Relaxed surfaces of BeNi3 (I4/mmm)

Miller indices refer to the conventional cell with roughly a = 3.4 Å, c = 6.7 Å. A slab's termination, or an adsorbate's site, needn't be the most stable one. Unless it was free, the lattice is the bulk crystal's, which may come from another functional.

A (112) slab (5 Be and 15 Ni atoms, net moment 6.1 μB), relaxed in RPBE:
20
Lattice="4.1999 0 0 0 4.953 0 0 0 21.9806" pbc="T T F"
Ni 2.065 1.232 7.013
Ni 4.135 2.476 7.014
Ni 2.065 3.721 7.013
Be 4.151 0 7.135
Ni 2.731 0 8.988
Ni 0.63 1.244 8.999
Be 2.73 2.476 8.971
Ni 0.63 3.709 8.999
Be 1.279 0 10.99
Ni 3.379 1.24 10.99
Ni 1.279 2.476 10.99
Ni 3.379 3.713 10.99
Ni 4.028 0 12.993
Ni 1.928 1.244 12.982
Be 4.029 2.476 13.009
Ni 1.928 3.709 12.982
Be 2.607 0 14.845
Ni 0.493 1.232 14.968
Ni 2.624 2.476 14.967
Ni 0.493 3.721 14.968

A (112) slab with C added as an adsorbate (10 Be, 1 C and 30 Ni atoms, net moment 9.9 μB), relaxed in RPBE with the first 24 atoms held:
41
Lattice="4.1999 4.953 0 -4.1999 4.953 0 0 0 21.9806" pbc="T T F"
Ni -0.065 2.476 5.764
Ni -2.134 3.721 5.763
Ni 2.065 3.721 5.763
Ni -2.134 6.185 5.763
Ni 2.065 6.185 5.763
Ni -0.065 7.429 5.764
Be -0.048 4.953 5.885
Be 4.151 4.953 5.885
Ni 0.63 1.244 7.749
Be -1.47 2.476 7.721
Ni 0.63 3.709 7.749
Ni -1.469 4.953 7.738
Ni 2.731 4.953 7.738
Ni 0.63 6.197 7.749
Be -1.47 7.429 7.721
Ni 0.63 8.662 7.749
Ni -0.821 1.24 9.74
Ni 1.279 2.476 9.74
Ni -0.821 3.713 9.74
Be -2.921 4.953 9.74
Be 1.279 4.953 9.74
Ni -0.821 6.193 9.74
Ni 1.279 7.429 9.74
Ni -0.821 8.666 9.74
Ni -2.272 3.712 11.729
Ni 1.943 3.697 11.746
Ni -0.164 4.942 11.731
Ni 4.036 4.964 11.731
Ni -2.257 6.209 11.746
Ni 1.928 6.194 11.729
Be -0.17 7.429 11.749
Be -0.169 2.476 11.773
Be -1.618 4.934 13.572
Be 2.582 4.972 13.572
Ni -1.61 2.476 13.734
Ni 0.445 6.218 13.679
Ni 0.445 8.641 13.679
Ni 0.461 1.142 13.806
Ni 0.461 3.811 13.806
Ni -1.65 7.429 13.892
C 1.01 2.476 14.827

A (112) slab with C added as an adsorbate (10 Be, 1 C and 30 Ni atoms, net moment 9.8 μB), relaxed in RPBE with the first 24 atoms held:
41
Lattice="4.1999 4.953 0 -4.1999 4.953 0 0 0 21.9806" pbc="T T F"
Ni -0.065 2.476 5.764
Ni -2.134 3.721 5.763
Ni 2.065 3.721 5.763
Ni -2.134 6.185 5.763
Ni 2.065 6.185 5.763
Ni -0.065 7.429 5.764
Be -0.048 4.953 5.885
Be 4.151 4.953 5.885
Ni 0.63 1.244 7.749
Be -1.47 2.476 7.721
Ni 0.63 3.709 7.749
Ni -1.469 4.953 7.738
Ni 2.731 4.953 7.738
Ni 0.63 6.197 7.749
Be -1.47 7.429 7.721
Ni 0.63 8.662 7.749
Ni -0.821 1.24 9.74
Ni 1.279 2.476 9.74
Ni -0.821 3.713 9.74
Be -2.921 4.953 9.74
Be 1.279 4.953 9.74
Ni -0.821 6.193 9.74
Ni 1.279 7.429 9.74
Ni -0.821 8.666 9.74
Be -0.161 2.476 11.742
Ni -2.251 3.705 11.744
Ni 1.934 3.7 11.738
Ni -0.16 4.953 11.731
Ni 4.04 4.953 11.731
Ni -2.266 6.206 11.738
Ni 1.949 6.201 11.744
Be -0.165 7.429 11.766
Be 2.61 4.94 13.564
Be -1.59 4.966 13.564
Ni 0.478 6.212 13.703
Ni -1.575 7.429 13.722
Ni 0.478 8.647 13.703
Ni 0.519 1.15 13.781
Ni -1.614 2.476 13.841
Ni 0.519 3.802 13.781
C -0.096 2.476 14.772

A (112) slab with C added as an adsorbate (10 Be, 1 C and 30 Ni atoms, net moment 9.4 μB), relaxed in RPBE with the first 24 atoms held:
41
Lattice="4.1999 4.953 0 -4.1999 4.953 0 0 0 21.9806" pbc="T T F"
Ni -0.065 2.476 5.764
Ni -2.134 3.721 5.763
Ni 2.065 3.721 5.763
Ni -2.134 6.185 5.763
Ni 2.065 6.185 5.763
Ni -0.065 7.429 5.764
Be -0.048 4.953 5.885
Be 4.151 4.953 5.885
Ni 0.63 1.244 7.749
Be -1.47 2.476 7.721
Ni 0.63 3.709 7.749
Ni -1.469 4.953 7.738
Ni 2.731 4.953 7.738
Ni 0.63 6.197 7.749
Be -1.47 7.429 7.721
Ni 0.63 8.662 7.749
Ni -0.821 1.24 9.74
Ni 1.279 2.476 9.74
Ni -0.821 3.713 9.74
Be -2.921 4.953 9.74
Be 1.279 4.953 9.74
Ni -0.821 6.193 9.74
Ni 1.279 7.429 9.74
Ni -0.821 8.666 9.74
Ni -2.239 3.686 11.75
Ni -0.123 4.953 11.711
Ni -2.239 6.22 11.75
Be -0.172 2.497 11.789
Ni 1.923 3.694 11.756
Ni 3.976 4.953 11.755
Ni 1.923 6.212 11.756
Be -0.172 7.408 11.789
C -2.999 4.953 12.915
Ni 0.488 3.729 13.74
Be -1.406 4.953 13.71
Be 2.554 4.953 13.661
Ni 0.488 6.176 13.74
Ni -1.598 2.431 13.776
Ni -1.598 7.475 13.776
Ni 0.452 1.31 13.922
Ni 0.452 8.595 13.922

A (112) slab with O added as an adsorbate (10 Be, 30 Ni and 1 O atoms, net moment 12.3 μB), relaxed in RPBE with the first 24 atoms held:
41
Lattice="4.1999 4.953 0 -4.1999 4.953 0 0 0 21.9806" pbc="T T F"
Ni -0.065 2.476 5.764
Ni -2.134 3.721 5.763
Ni 2.065 3.721 5.763
Ni -2.134 6.185 5.763
Ni 2.065 6.185 5.763
Ni -0.065 7.429 5.764
Be -0.048 4.953 5.885
Be 4.151 4.953 5.885
Ni 0.63 1.244 7.749
Be -1.47 2.476 7.721
Ni 0.63 3.709 7.749
Ni -1.469 4.953 7.738
Ni 2.731 4.953 7.738
Ni 0.63 6.197 7.749
Be -1.47 7.429 7.721
Ni 0.63 8.662 7.749
Ni -0.821 1.24 9.74
Ni 1.279 2.476 9.74
Ni -0.821 3.713 9.74
Be -2.921 4.953 9.74
Be 1.279 4.953 9.74
Ni -0.821 6.193 9.74
Ni 1.279 7.429 9.74
Ni -0.821 8.666 9.74
Ni -2.279 3.729 11.734
Ni 1.914 3.724 11.734
Ni -0.165 4.958 11.736
Ni 4.022 4.979 11.709
Ni 1.941 6.232 11.74
Be -0.185 7.448 11.732
Be -0.172 2.509 11.77
Ni -2.255 6.2 11.765
Be 2.539 4.985 13.571
Ni 0.442 1.247 13.678
Ni 0.462 6.278 13.66
Ni -1.633 7.461 13.72
Ni 0.371 8.715 13.668
Ni -1.647 2.485 13.807
Ni 0.511 3.781 13.781
Be -1.67 5.039 13.828
O -1.071 3.997 14.793

A (112) slab with O added as an adsorbate (10 Be, 30 Ni and 1 O atoms, net moment 11.8 μB), relaxed in RPBE with the first 24 atoms held:
41
Lattice="4.1999 4.953 0 -4.1999 4.953 0 0 0 21.9806" pbc="T T F"
Ni -0.065 2.476 5.764
Ni -2.134 3.721 5.763
Ni 2.065 3.721 5.763
Ni -2.134 6.185 5.763
Ni 2.065 6.185 5.763
Ni -0.065 7.429 5.764
Be -0.048 4.953 5.885
Be 4.151 4.953 5.885
Ni 0.63 1.244 7.749
Be -1.47 2.476 7.721
Ni 0.63 3.709 7.749
Ni -1.469 4.953 7.738
Ni 2.731 4.953 7.738
Ni 0.63 6.197 7.749
Be -1.47 7.429 7.721
Ni 0.63 8.662 7.749
Ni -0.821 1.24 9.74
Ni 1.279 2.476 9.74
Ni -0.821 3.713 9.74
Be -2.921 4.953 9.74
Be 1.279 4.953 9.74
Ni -0.821 6.193 9.74
Ni 1.279 7.429 9.74
Ni -0.821 8.666 9.74
Ni -2.279 3.703 11.733
Ni 1.945 3.719 11.747
Ni -0.163 4.953 11.715
Ni 4.048 4.953 11.719
Ni -2.279 6.204 11.733
Ni 1.945 6.188 11.747
Be -0.163 2.458 11.77
Be -0.163 7.448 11.77
Be -1.582 4.953 13.561
Ni -1.594 2.531 13.699
Ni 0.478 3.722 13.684
Ni 0.478 6.185 13.684
Ni -1.594 7.375 13.699
Ni 0.511 1.246 13.794
Be 2.533 4.953 13.781
Ni 0.511 8.661 13.795
O 3.687 4.953 14.789
